Relaxed structures: Fm-3m TiN(100) on Fm-3m NaI(100)

5 cells of TiN(100) on 2 of NaI(100), with [031] along [001]; the film is strained by −4.7% and −4.7% in the plane and +1.7% along its normal. The learned potential PET-MAD placed the film on the substrate, for up to three pairs of terminations. DFT then relaxed up to 6 Å on each side of the interface, with the rest of the substrate held and the rest of the film rigid, and the same atoms of each slab alone.

The interface (12 I, 30 N, 12 Na and 30 Ti atoms), relaxed in r2SCAN+rVV10:
84
Lattice="4.512 4.512 0 -4.512 4.512 0 0 0 43.2" pbc="T T F"
I -4.506 4.511 6.511
I 0.006 4.511 6.511
Na -2.249 2.256 6.684
Na -2.249 6.768 6.684
Na -4.5 4.517 9.721
Na 0.012 4.517 9.721
I -2.253 2.257 9.787
I -2.253 6.769 9.787
I 0 0 12.944
Na -2.256 2.256 12.944
Na 2.256 2.256 12.944
I 0 4.512 12.944
Na 0 0 16.134
I -2.256 2.256 16.134
I 2.256 2.256 16.134
Na 0 4.512 16.134
Na 2.243 2.26 19.297
I -0.022 4.507 19.321
I 4.5 4.515 19.323
Na 2.234 6.761 19.334
I 2.237 2.273 22.45
Na -0.051 4.517 22.482
Na -0.001 9.014 22.487
I 2.221 6.746 22.571
N -3.389 4.014 25.725
N 0.217 5.804 25.727
N 2.027 2.2 25.84
N -0.668 3.104 25.751
N 2.934 4.899 25.75
Ti 2.03 6.712 25.905
Ti 0.225 1.301 25.981
Ti 1.131 4.001 25.98
Ti -1.584 4.909 25.972
Ti -0.682 7.609 25.969
N 2.029 6.711 27.946
N 0.225 1.295 27.971
Ti 2.03 2.199 28.039
Ti -0.683 3.1 28.022
Ti -3.383 3.998 28.018
N 1.125 4.004 27.97
N -1.579 4.907 27.967
Ti 2.929 4.911 28.022
Ti 0.229 5.812 28.018
N -0.678 7.616 27.965
Ti 0.223 1.297 30.077
Ti 1.127 4.005 30.077
Ti -1.581 4.905 30.075
Ti 2.029 6.711 30.066
Ti -0.677 7.613 30.075
N 2.029 2.199 30.18
N -0.678 3.101 30.169
N -3.385 4.004 30.166
N 2.931 4.907 30.169
N 0.224 5.809 30.166
N 0.225 1.296 32.279
Ti 2.029 2.2 32.307
Ti -0.678 3.102 32.307
Ti -3.385 4.005 32.307
N 1.127 4.003 32.279
N -1.58 4.905 32.279
Ti 2.932 4.907 32.307
Ti 0.225 5.809 32.307
N 2.03 6.71 32.279
N -0.677 7.613 32.279
Ti 0.222 1.296 34.421
N 2.028 2.198 34.439
N -0.679 3.1 34.439
N -3.386 4.003 34.439
Ti 1.124 4.003 34.421
Ti -1.583 4.905 34.421
N 2.931 4.905 34.439
N 0.223 5.807 34.439
Ti 2.027 6.71 34.421
Ti -0.68 7.613 34.421
Ti 2.028 2.199 36.465
Ti -0.679 3.101 36.465
Ti -3.386 4.003 36.465
Ti 2.93 4.906 36.465
Ti 0.223 5.808 36.465
N 0.223 1.297 36.702
N 1.126 4.004 36.702
N -1.581 4.907 36.702
N 2.028 6.711 36.702
N -0.679 7.614 36.702

The strained slab of Fm-3m TiN(100) alone (30 N and 30 Ti atoms), relaxed in r2SCAN+rVV10:
60
Lattice="4.512 4.512 0 -4.512 4.512 0 0 0 24" pbc="T T F"
N 2.03 2.201 6.532
N -0.677 3.103 6.532
N -3.384 4.006 6.532
N 2.933 4.908 6.532
N 0.225 5.81 6.532
Ti 0.226 1.298 6.751
Ti 1.128 4.006 6.751
Ti -1.579 4.908 6.751
Ti 2.03 6.713 6.751
Ti -0.677 7.615 6.751
N 0.226 1.298 8.744
N 1.128 4.006 8.744
N -1.579 4.908 8.744
N 2.03 6.713 8.744
N -0.677 7.615 8.744
Ti 2.03 2.201 8.814
Ti -0.677 3.103 8.814
Ti -3.384 4.006 8.814
Ti 2.933 4.908 8.814
Ti 0.225 5.81 8.814
Ti 0.225 1.298 10.855
Ti 1.128 4.005 10.855
Ti -1.579 4.908 10.855
Ti 2.03 6.713 10.855
Ti -0.677 7.615 10.855
N 2.03 2.201 10.956
N -0.677 3.103 10.956
N -3.384 4.005 10.956
N 2.933 4.908 10.956
N 0.225 5.81 10.956
N 0.226 1.297 13.063
Ti 2.03 2.201 13.091
Ti -0.677 3.104 13.091
Ti -3.384 4.006 13.091
N 1.129 4.005 13.063
N -1.579 4.907 13.063
Ti 2.933 4.909 13.091
Ti 0.226 5.811 13.091
N 2.031 6.712 13.063
N -0.676 7.614 13.063
Ti 0.223 1.297 15.205
N 2.029 2.199 15.223
N -0.678 3.101 15.223
N -3.385 4.004 15.223
Ti 1.125 4.004 15.205
Ti -1.582 4.907 15.205
N 2.932 4.906 15.223
N 0.224 5.809 15.223
Ti 2.028 6.712 15.205
Ti -0.679 7.614 15.205
Ti 2.029 2.2 17.249
Ti -0.678 3.102 17.249
Ti -3.385 4.005 17.249
Ti 2.931 4.907 17.249
Ti 0.224 5.81 17.249
N 0.224 1.299 17.486
N 1.127 4.006 17.486
N -1.58 4.908 17.486
N 2.029 6.713 17.486
N -0.678 7.615 17.486
